Relaxed structures from a DFT study of Ru(Me-amd)(CO)2 adsorbed on Ru(10-15)

They can include metastable forms and reference structures, such as a clean host or a free molecule. Learned potentials proposed many of the starting structures, and made any amorphous part.

A slab (C6H9N2O2Ru101), relaxed in rev-vdW-DF2 with the first 50 atoms held:
120
Lattice="14.2115 0 0 -6.4626 11.9131 0 0 0 25" pbc="T T F"
Ru 7.378 0.919 6
Ru 6.086 3.301 6
Ru 4.793 5.684 6
Ru 3.501 8.067 6
Ru 2.208 10.449 6
Ru 0.273 0.148 6.134
Ru -1.02 2.53 6.134
Ru -2.312 4.913 6.134
Ru -3.605 7.296 6.134
Ru -4.897 9.678 6.134
Ru 4.793 1.058 6.803
Ru 3.501 3.441 6.803
Ru 2.208 5.824 6.803
Ru 0.916 8.206 6.803
Ru -0.377 10.589 6.803
Ru 11.899 0.287 6.937
Ru 10.607 2.67 6.937
Ru 9.314 5.053 6.937
Ru 8.022 7.435 6.937
Ru 6.729 9.818 6.937
Ru 2.208 1.198 7.607
Ru 0.916 3.581 7.607
Ru -0.377 5.963 7.607
Ru -1.669 8.346 7.607
Ru -2.962 10.729 7.607
Ru 9.314 0.427 7.741
Ru 8.022 2.81 7.741
Ru 6.729 5.192 7.741
Ru 5.437 7.575 7.741
Ru 4.144 9.957 7.741
Ru -0.377 1.338 8.411
Ru -1.669 3.72 8.411
Ru -2.962 6.103 8.411
Ru -4.254 8.485 8.411
Ru -5.547 10.868 8.411
Ru 6.729 0.567 8.544
Ru 5.437 2.949 8.544
Ru 4.144 5.332 8.544
Ru 2.852 7.714 8.544
Ru 1.559 10.097 8.544
Ru 11.25 1.477 9.214
Ru 9.957 3.86 9.214
Ru 8.665 6.242 9.214
Ru 7.372 8.625 9.214
Ru 6.08 11.008 9.214
Ru 4.144 0.706 9.348
Ru 2.852 3.089 9.348
Ru 1.559 5.471 9.348
Ru 0.267 7.854 9.348
Ru -1.026 10.237 9.348
Ru 8.669 1.624 10.013
Ru 7.368 3.995 9.985
Ru 6.083 6.385 10.012
Ru 4.791 8.771 10.007
Ru 3.5 11.15 10.009
Ru 1.572 0.852 10.122
Ru 0.279 3.239 10.122
Ru -1.023 5.62 10.129
Ru -2.313 8.003 10.117
Ru -3.604 10.388 10.116
Ru 6.072 1.748 10.792
Ru 4.787 4.133 10.81
Ru 3.485 6.525 10.799
Ru 2.206 8.907 10.794
Ru 0.911 11.281 10.799
Ru 13.172 0.981 10.935
Ru 11.881 3.36 10.945
Ru 10.601 5.749 10.933
Ru 9.312 8.137 10.947
Ru 8.012 10.5 10.949
Ru 10.589 1.103 11.727
Ru 3.478 1.897 11.656
Ru 2.198 4.263 11.668
Ru 8.003 5.92 11.677
Ru 0.889 6.64 11.656
Ru 6.718 8.266 11.709
Ru -0.408 9.029 11.652
Ru 5.415 10.652 11.729
Ru -1.699 11.422 11.661
Ru 9.295 3.48 11.765
Ru 0.863 2.019 12.338
Ru -0.409 4.404 12.344
Ru -1.722 6.821 12.349
Ru -2.99 9.202 12.337
Ru -4.308 11.545 12.348
Ru 7.969 1.206 12.473
Ru 6.72 3.616 12.547
Ru 5.383 6.049 12.468
Ru 4.099 8.391 12.469
Ru 2.801 10.772 12.474
Ru 12.591 2.189 13.096
Ru 11.298 4.546 13.117
Ru 9.974 7 13.147
Ru 8.719 9.325 13.146
Ru 7.404 11.748 13.092
Ru 5.478 1.383 13.235
Ru 2.881 6.221 13.236
Ru 1.608 8.576 13.229
Ru 0.309 10.948 13.237
Ru 4.191 3.831 13.294
Ru 8.525 4.94 13.972
C 10.006 3.637 14.399
C 6.617 4.458 14.391
N 7.86 8.611 14.915
H 6.661 10.347 14.92
O 5.618 4.467 15.108
N 9.245 6.722 15.096
H 5.76 8.846 15.184
O 10.045 2.832 15.283
C 6.706 9.364 15.423
C 8.181 7.504 15.546
H -3.138 5.882 15.724
C 10.23 6.423 16.168
H 6.343 7.028 16.542
H 6.779 9.538 16.507
H -3.607 7.365 16.602
C 7.421 7.044 16.761
H 9.801 5.798 16.966
H 7.717 6.03 17.048
H 7.577 7.72 17.618

A slab (C6H9N2O2Ru101), relaxed in rev-vdW-DF2 with the first 50 atoms held:
120
Lattice="14.2115 0 0 -6.4626 11.9131 0 0 0 25" pbc="T T F"
Ru 7.378 0.919 6
Ru 6.086 3.301 6
Ru 4.793 5.684 6
Ru 3.501 8.067 6
Ru 2.208 10.449 6
Ru 0.273 0.148 6.134
Ru -1.02 2.53 6.134
Ru -2.312 4.913 6.134
Ru -3.605 7.296 6.134
Ru -4.897 9.678 6.134
Ru 4.793 1.058 6.803
Ru 3.501 3.441 6.803
Ru 2.208 5.824 6.803
Ru 0.916 8.206 6.803
Ru -0.377 10.589 6.803
Ru 11.899 0.287 6.937
Ru 10.607 2.67 6.937
Ru 9.314 5.053 6.937
Ru 8.022 7.435 6.937
Ru 6.729 9.818 6.937
Ru 2.208 1.198 7.607
Ru 0.916 3.581 7.607
Ru -0.377 5.963 7.607
Ru -1.669 8.346 7.607
Ru -2.962 10.729 7.607
Ru 9.314 0.427 7.741
Ru 8.022 2.81 7.741
Ru 6.729 5.192 7.741
Ru 5.437 7.575 7.741
Ru 4.144 9.957 7.741
Ru -0.377 1.338 8.411
Ru -1.669 3.72 8.411
Ru -2.962 6.103 8.411
Ru -4.254 8.485 8.411
Ru -5.547 10.868 8.411
Ru 6.729 0.567 8.544
Ru 5.437 2.949 8.544
Ru 4.144 5.332 8.544
Ru 2.852 7.714 8.544
Ru 1.559 10.097 8.544
Ru 11.25 1.477 9.214
Ru 9.957 3.86 9.214
Ru 8.665 6.242 9.214
Ru 7.372 8.625 9.214
Ru 6.08 11.008 9.214
Ru 4.144 0.706 9.348
Ru 2.852 3.089 9.348
Ru 1.559 5.471 9.348
Ru 0.267 7.854 9.348
Ru -1.026 10.237 9.348
Ru 8.669 1.624 10.011
Ru 7.379 4 10.011
Ru 6.085 6.385 10.012
Ru 4.784 8.761 10.013
Ru 3.49 11.151 10.006
Ru 1.567 0.854 10.117
Ru 0.273 3.241 10.111
Ru -1.018 5.614 10.119
Ru -2.307 8.002 10.118
Ru -3.608 10.382 10.125
Ru 6.082 1.758 10.796
Ru 4.787 4.136 10.801
Ru 3.495 6.528 10.805
Ru 2.204 8.901 10.81
Ru 0.906 11.292 10.804
Ru 13.189 0.986 10.949
Ru 10.585 5.746 10.94
Ru 9.296 8.127 10.946
Ru 8.008 10.515 10.935
Ru 11.889 3.348 10.953
Ru 0.888 6.652 11.646
Ru 10.596 1.112 11.709
Ru 3.47 1.881 11.652
Ru 9.295 3.503 11.733
Ru 2.182 4.276 11.658
Ru 8.001 5.87 11.727
Ru 6.723 8.239 11.741
Ru -0.393 9.032 11.654
Ru 5.411 10.683 11.668
Ru -1.699 11.411 11.654
Ru 0.891 2.064 12.328
Ru -0.425 4.397 12.345
Ru -1.721 6.784 12.336
Ru -2.986 9.167 12.339
Ru -4.303 11.576 12.345
Ru 7.973 1.24 12.475
Ru 6.679 3.623 12.475
Ru 5.386 5.98 12.476
Ru 2.795 10.783 12.482
Ru 4.1 8.4 12.552
Ru 12.602 2.168 13.149
Ru 11.288 4.598 13.095
Ru 10.006 6.955 13.101
Ru 8.717 9.319 13.113
Ru 7.42 11.772 13.146
Ru 5.482 1.427 13.233
Ru 4.185 3.804 13.239
Ru 2.894 6.181 13.241
Ru 1.59 8.579 13.244
Ru 0.312 10.967 13.24
Ru 6.061 9.632 13.997
C 7.513 8.412 14.553
N 11.737 1.418 14.901
H 10.511 3.134 14.902
C 4.708 8.84 15.062
N 6.693 11.465 15.076
H 9.641 1.624 15.21
O 7.796 7.542 15.32
C 10.582 2.162 15.421
C 12.076 0.318 15.531
H -5.647 10.725 15.711
O 4.033 8.443 15.934
C 7.714 11.266 16.14
H 0.315 0.333 16.507
H 10.674 2.352 16.501
H 3.801 11.727 16.561
C 4.882 11.772 16.762
H 7.317 10.678 16.982
H 5.209 10.774 17.068
H 11.493 0.558 17.601

A slab (C6H9N2O2Ru101), relaxed in rev-vdW-DF2 with the first 50 atoms held:
120
Lattice="14.2115 0 0 -6.4626 11.9131 0 0 0 25" pbc="T T F"
Ru 7.378 0.919 6
Ru 6.086 3.301 6
Ru 4.793 5.684 6
Ru 3.501 8.067 6
Ru 2.208 10.449 6
Ru 0.273 0.148 6.134
Ru -1.02 2.53 6.134
Ru -2.312 4.913 6.134
Ru -3.605 7.296 6.134
Ru -4.897 9.678 6.134
Ru 4.793 1.058 6.803
Ru 3.501 3.441 6.803
Ru 2.208 5.824 6.803
Ru 0.916 8.206 6.803
Ru -0.377 10.589 6.803
Ru 11.899 0.287 6.937
Ru 10.607 2.67 6.937
Ru 9.314 5.053 6.937
Ru 8.022 7.435 6.937
Ru 6.729 9.818 6.937
Ru 2.208 1.198 7.607
Ru 0.916 3.581 7.607
Ru -0.377 5.963 7.607
Ru -1.669 8.346 7.607
Ru -2.962 10.729 7.607
Ru 9.314 0.427 7.741
Ru 8.022 2.81 7.741
Ru 6.729 5.192 7.741
Ru 5.437 7.575 7.741
Ru 4.144 9.957 7.741
Ru -0.377 1.338 8.411
Ru -1.669 3.72 8.411
Ru -2.962 6.103 8.411
Ru -4.254 8.485 8.411
Ru -5.547 10.868 8.411
Ru 6.729 0.567 8.544
Ru 5.437 2.949 8.544
Ru 4.144 5.332 8.544
Ru 2.852 7.714 8.544
Ru 1.559 10.097 8.544
Ru 11.25 1.477 9.214
Ru 9.957 3.86 9.214
Ru 8.665 6.242 9.214
Ru 7.372 8.625 9.214
Ru 6.08 11.008 9.214
Ru 4.144 0.706 9.348
Ru 2.852 3.089 9.348
Ru 1.559 5.471 9.348
Ru 0.267 7.854 9.348
Ru -1.026 10.237 9.348
Ru 8.674 1.627 10.013
Ru 7.375 3.997 9.987
Ru 6.069 6.385 10.004
Ru 4.79 8.775 10.006
Ru 3.502 11.152 10.011
Ru 1.572 0.848 10.121
Ru 0.282 3.236 10.117
Ru -1.02 5.617 10.122
Ru -2.311 7.996 10.12
Ru -3.604 10.384 10.117
Ru 6.073 1.749 10.795
Ru 4.784 4.136 10.807
Ru 3.486 6.527 10.801
Ru 2.204 8.906 10.796
Ru 0.911 11.281 10.798
Ru 13.169 0.983 10.939
Ru 11.88 3.36 10.944
Ru 10.595 5.745 10.935
Ru 9.313 8.133 10.952
Ru 8.012 10.497 10.953
Ru 10.585 1.112 11.741
Ru 3.474 1.896 11.658
Ru 2.201 4.264 11.671
Ru 7.984 5.931 11.669
Ru 0.89 6.642 11.656
Ru 6.716 8.266 11.705
Ru -0.408 9.028 11.655
Ru 5.415 10.655 11.73
Ru -1.699 11.418 11.663
Ru 9.298 3.497 11.771
Ru 0.873 2.017 12.336
Ru -0.399 4.405 12.335
Ru -1.728 6.777 12.348
Ru -2.991 9.193 12.337
Ru -4.305 11.543 12.349
Ru 7.97 1.216 12.472
Ru 6.72 3.618 12.52
Ru 5.379 6.043 12.461
Ru 4.098 8.392 12.471
Ru 2.802 10.775 12.475
Ru 12.594 2.208 13.092
Ru 11.286 4.555 13.102
Ru 9.99 6.972 13.146
Ru 8.722 9.315 13.148
Ru 7.404 11.754 13.092
Ru 5.476 1.384 13.232
Ru 2.886 6.221 13.239
Ru 1.608 8.578 13.231
Ru 0.313 10.952 13.238
Ru 4.2 3.826 13.294
Ru 8.605 4.789 14.026
C 6.695 4.385 14.437
N 7.842 8.571 14.896
H 6.664 10.32 14.935
N 9.222 6.673 15.054
C 9.41 3.567 15.189
O 5.718 4.356 15.167
H 5.744 8.823 15.155
C 6.693 9.325 15.414
C 8.14 7.443 15.497
H -3.149 5.897 15.742
O 9.859 2.765 15.908
C 10.232 6.498 16.132
H 6.286 6.907 16.432
H -3.59 7.483 16.44
H 6.759 9.467 16.503
C 7.358 6.947 16.681
H 7.672 5.935 16.957
H 9.805 5.982 17.006
H 7.47 7.614 17.551
